Relaxed structures from a DFT study of IrO(CH2CHCH2) adsorbed on Ir(211)

They can include metastable forms and reference structures, such as a clean host or a free molecule. Learned potentials proposed many of the starting structures, and made any amorphous part.

A slab (C3H5Ir73O), relaxed in rev-vdW-DF2 with the first 36 atoms held:
82
Lattice="10.5678 0 0 -2.1136 10.3543 0 0 0 25" pbc="T T F"
Ir 9.511 0.863 6
Ir 7.397 2.589 6
Ir 5.284 4.314 6
Ir 3.17 6.04 6
Ir 1.057 7.766 6
Ir -1.057 9.492 6
Ir 3.523 0 6.788
Ir 1.409 1.726 6.788
Ir -0.705 3.451 6.788
Ir 7.75 5.177 6.788
Ir 5.636 6.903 6.788
Ir 3.523 8.629 6.788
Ir 5.988 0.863 7.575
Ir 3.875 2.589 7.575
Ir 1.761 4.314 7.575
Ir -0.352 6.04 7.575
Ir 8.102 7.766 7.575
Ir 5.988 9.492 7.575
Ir 0 0 8.363
Ir 8.454 1.726 8.363
Ir 6.341 3.451 8.363
Ir 4.227 5.177 8.363
Ir 2.114 6.903 8.363
Ir 0 8.629 8.363
Ir 2.466 0.863 9.151
Ir 0.352 2.589 9.151
Ir 8.806 4.314 9.151
Ir 6.693 6.04 9.151
Ir 4.579 7.766 9.151
Ir 2.466 9.492 9.151
Ir 7.045 0 9.938
Ir 4.932 1.726 9.938
Ir 2.818 3.451 9.938
Ir 0.705 5.177 9.938
Ir -1.409 6.903 9.938
Ir 7.045 8.629 9.938
Ir 9.499 0.845 10.72
Ir 7.382 2.569 10.714
Ir 5.267 4.294 10.722
Ir 3.16 6.026 10.708
Ir 1.042 7.747 10.726
Ir -1.075 9.477 10.708
Ir 1.388 1.705 11.454
Ir 9.849 3.425 11.459
Ir 7.74 5.151 11.456
Ir 5.611 6.888 11.487
Ir 3.516 8.602 11.488
Ir 1.39 10.34 11.458
Ir 1.757 4.308 12.239
Ir 8.108 7.775 12.249
Ir 6.001 0.865 12.268
Ir 3.865 2.601 12.275
Ir -0.328 6.029 12.272
Ir 5.981 9.492 12.263
Ir 8.441 1.725 13.145
Ir 6.348 3.447 13.124
Ir 4.291 5.171 13.099
Ir 2.096 6.961 13.095
Ir -0.001 8.637 13.12
Ir 0.002 -0.001 13.161
Ir 2.443 0.865 13.774
Ir 0.309 2.535 13.765
Ir 8.808 4.303 13.774
Ir 6.726 6.026 13.788
Ir 2.438 9.533 13.778
Ir 4.568 7.722 14.071
Ir 4.847 1.69 14.504
Ir 9.125 6.827 14.499
Ir 7.08 8.545 14.489
Ir 2.804 3.385 14.616
Ir 0.631 5.136 14.607
Ir 4.865 10.307 14.562
Ir 3.038 5.918 15.225
O 1.845 4.429 16.096
C 4.661 7.976 16.304
C 4.473 9.453 16.447
H 5.692 7.656 16.524
H 3.47 9.728 16.803
C 3.662 7.021 16.858
H 5.252 9.921 17.076
H 2.755 7.501 17.263
H 4.076 6.292 17.575

A slab (C3H5Ir73O), relaxed in rev-vdW-DF2 with the first 36 atoms held:
82
Lattice="10.5678 0 0 -2.1136 10.3543 0 0 0 25" pbc="T T F"
Ir 9.511 0.863 6
Ir 7.397 2.589 6
Ir 5.284 4.314 6
Ir 3.17 6.04 6
Ir 1.057 7.766 6
Ir -1.057 9.492 6
Ir 3.523 0 6.788
Ir 1.409 1.726 6.788
Ir -0.705 3.451 6.788
Ir 7.75 5.177 6.788
Ir 5.636 6.903 6.788
Ir 3.523 8.629 6.788
Ir 5.988 0.863 7.575
Ir 3.875 2.589 7.575
Ir 1.761 4.314 7.575
Ir -0.352 6.04 7.575
Ir 8.102 7.766 7.575
Ir 5.988 9.492 7.575
Ir 0 0 8.363
Ir 8.454 1.726 8.363
Ir 6.341 3.451 8.363
Ir 4.227 5.177 8.363
Ir 2.114 6.903 8.363
Ir 0 8.629 8.363
Ir 2.466 0.863 9.151
Ir 0.352 2.589 9.151
Ir 8.806 4.314 9.151
Ir 6.693 6.04 9.151
Ir 4.579 7.766 9.151
Ir 2.466 9.492 9.151
Ir 7.045 0 9.938
Ir 4.932 1.726 9.938
Ir 2.818 3.451 9.938
Ir 0.705 5.177 9.938
Ir -1.409 6.903 9.938
Ir 7.045 8.629 9.938
Ir 9.493 0.844 10.723
Ir 7.387 2.566 10.716
Ir 5.267 4.298 10.722
Ir 3.156 6.026 10.707
Ir 1.038 7.755 10.691
Ir -1.077 9.478 10.715
Ir 1.393 10.337 11.45
Ir 1.387 1.702 11.458
Ir 9.848 3.425 11.462
Ir 7.739 5.152 11.455
Ir 5.598 6.879 11.499
Ir 3.513 8.597 11.488
Ir 1.769 4.311 12.244
Ir 5.997 0.876 12.264
Ir 3.875 2.601 12.269
Ir -0.333 6.037 12.269
Ir 8.109 7.772 12.257
Ir 5.968 9.466 12.272
Ir 0.003 0.012 13.148
Ir 6.341 3.449 13.123
Ir 4.257 5.142 13.099
Ir 2.067 6.935 13.068
Ir -0.001 8.629 13.121
Ir 8.465 1.736 13.162
Ir 2.456 0.812 13.762
Ir 0.35 2.587 13.78
Ir 8.793 4.301 13.776
Ir 6.747 6.026 13.787
Ir 2.454 9.514 13.783
Ir 4.575 7.784 13.964
Ir 0.73 5.167 14.541
Ir 9.134 6.832 14.507
Ir 7.052 8.575 14.509
Ir 4.899 10.341 14.508
Ir 4.844 1.662 14.555
Ir 2.755 3.355 14.6
Ir 3.132 5.874 15.285
O 4.286 7.252 15.895
C 4.794 2.582 16.463
H 5.687 3.216 16.565
C 3.512 3.311 16.639
C 3.492 4.734 17.045
H 4.871 1.678 17.094
H 2.698 2.698 17.058
H 4.454 5.125 17.409
H 2.666 4.986 17.728

A slab (C3H5Ir73O), relaxed in rev-vdW-DF2 with the first 36 atoms held:
82
Lattice="10.5678 0 0 -2.1136 10.3543 0 0 0 25" pbc="T T F"
Ir 9.511 0.863 6
Ir 7.397 2.589 6
Ir 5.284 4.314 6
Ir 3.17 6.04 6
Ir 1.057 7.766 6
Ir -1.057 9.492 6
Ir 3.523 0 6.788
Ir 1.409 1.726 6.788
Ir -0.705 3.451 6.788
Ir 7.75 5.177 6.788
Ir 5.636 6.903 6.788
Ir 3.523 8.629 6.788
Ir 5.988 0.863 7.575
Ir 3.875 2.589 7.575
Ir 1.761 4.314 7.575
Ir -0.352 6.04 7.575
Ir 8.102 7.766 7.575
Ir 5.988 9.492 7.575
Ir 0 0 8.363
Ir 8.454 1.726 8.363
Ir 6.341 3.451 8.363
Ir 4.227 5.177 8.363
Ir 2.114 6.903 8.363
Ir 0 8.629 8.363
Ir 2.466 0.863 9.151
Ir 0.352 2.589 9.151
Ir 8.806 4.314 9.151
Ir 6.693 6.04 9.151
Ir 4.579 7.766 9.151
Ir 2.466 9.492 9.151
Ir 7.045 0 9.938
Ir 4.932 1.726 9.938
Ir 2.818 3.451 9.938
Ir 0.705 5.177 9.938
Ir -1.409 6.903 9.938
Ir 7.045 8.629 9.938
Ir 9.492 0.846 10.714
Ir 7.388 2.578 10.713
Ir 5.271 4.292 10.714
Ir 3.165 6.014 10.699
Ir 1.044 7.75 10.715
Ir -1.081 9.481 10.699
Ir 1.387 1.711 11.458
Ir 9.844 3.432 11.46
Ir 7.734 5.154 11.46
Ir 5.626 6.878 11.458
Ir 3.493 8.6 11.48
Ir 1.387 10.319 11.48
Ir -0.353 6.039 12.239
Ir 5.993 0.869 12.255
Ir 3.88 2.598 12.259
Ir 1.749 4.336 12.276
Ir 8.126 7.758 12.276
Ir 5.997 9.498 12.259
Ir 0.005 0.003 13.122
Ir 4.229 5.183 13.122
Ir 2.15 6.893 13.115
Ir -0.017 8.661 13.116
Ir 8.46 1.724 13.158
Ir 6.338 3.457 13.158
Ir 2.447 0.885 13.79
Ir 0.342 2.59 13.779
Ir 8.777 4.278 13.771
Ir 6.696 6.03 13.779
Ir 4.605 7.752 13.79
Ir 2.443 9.463 13.868
Ir 4.863 1.661 14.501
Ir 2.756 3.389 14.501
Ir 6.996 8.556 14.501
Ir 4.882 10.274 14.501
Ir 0.705 5.126 14.597
Ir 9.109 6.894 14.597
Ir 1.014 7.713 15.362
O -0.269 6.143 16.054
H 3.35 7.144 16.922
H 0.017 9.882 16.947
H 2.482 9.485 16.955
C 2.287 7.314 17.102
C 1.8 8.653 17.143
C 0.391 8.871 17.116
H 1.756 6.518 17.631
H -0.282 8.191 17.646

A slab (C3H5Ir73O), relaxed in rev-vdW-DF2 with the first 36 atoms held:
82
Lattice="10.5678 0 0 -2.1136 10.3543 0 0 0 25" pbc="T T F"
Ir 9.511 0.863 6
Ir 7.397 2.589 6
Ir 5.284 4.314 6
Ir 3.17 6.04 6
Ir 1.057 7.766 6
Ir -1.057 9.492 6
Ir 3.523 0 6.788
Ir 1.409 1.726 6.788
Ir -0.705 3.451 6.788
Ir 7.75 5.177 6.788
Ir 5.636 6.903 6.788
Ir 3.523 8.629 6.788
Ir 5.988 0.863 7.575
Ir 3.875 2.589 7.575
Ir 1.761 4.314 7.575
Ir -0.352 6.04 7.575
Ir 8.102 7.766 7.575
Ir 5.988 9.492 7.575
Ir 0 0 8.363
Ir 8.454 1.726 8.363
Ir 6.341 3.451 8.363
Ir 4.227 5.177 8.363
Ir 2.114 6.903 8.363
Ir 0 8.629 8.363
Ir 2.466 0.863 9.151
Ir 0.352 2.589 9.151
Ir 8.806 4.314 9.151
Ir 6.693 6.04 9.151
Ir 4.579 7.766 9.151
Ir 2.466 9.492 9.151
Ir 7.045 0 9.938
Ir 4.932 1.726 9.938
Ir 2.818 3.451 9.938
Ir 0.705 5.177 9.938
Ir -1.409 6.903 9.938
Ir 7.045 8.629 9.938
Ir 9.5 0.852 10.714
Ir 7.386 2.568 10.715
Ir 5.275 4.284 10.696
Ir 3.151 6.024 10.708
Ir 1.034 7.756 10.703
Ir -1.08 9.481 10.714
Ir 1.388 1.708 11.462
Ir 9.849 3.428 11.462
Ir 7.733 5.154 11.463
Ir 5.607 6.882 11.473
Ir 3.503 8.599 11.47
Ir 1.388 10.339 11.46
Ir 5.997 0.874 12.257
Ir 3.867 2.612 12.273
Ir 1.765 4.312 12.275
Ir -0.343 6.041 12.254
Ir 8.112 7.771 12.281
Ir 5.994 9.489 12.26
Ir 0.002 0.009 13.149
Ir 6.341 3.456 13.124
Ir 4.256 5.18 13.088
Ir 2.099 6.93 13.109
Ir 0.005 8.643 13.108
Ir 8.457 1.732 13.151
Ir 2.457 0.87 13.784
Ir 0.35 2.596 13.795
Ir 8.789 4.292 13.778
Ir 6.688 6.028 13.781
Ir 2.444 9.505 13.774
Ir 4.537 7.733 13.889
Ir 4.907 1.641 14.5
Ir 9.086 6.875 14.511
Ir 6.968 8.553 14.508
Ir 4.861 10.289 14.501
Ir 2.805 3.369 14.6
Ir 0.595 5.195 14.567
Ir 3.102 5.946 15.342
H 1.562 8.112 16.115
O 3.296 4.197 16.247
C 0.354 6.298 16.374
H -0.55 6.974 16.464
C 1.614 7.085 16.497
H 0.229 5.504 17.13
C 2.72 6.735 17.317
H 3.441 7.513 17.582
H 2.649 5.891 18.008
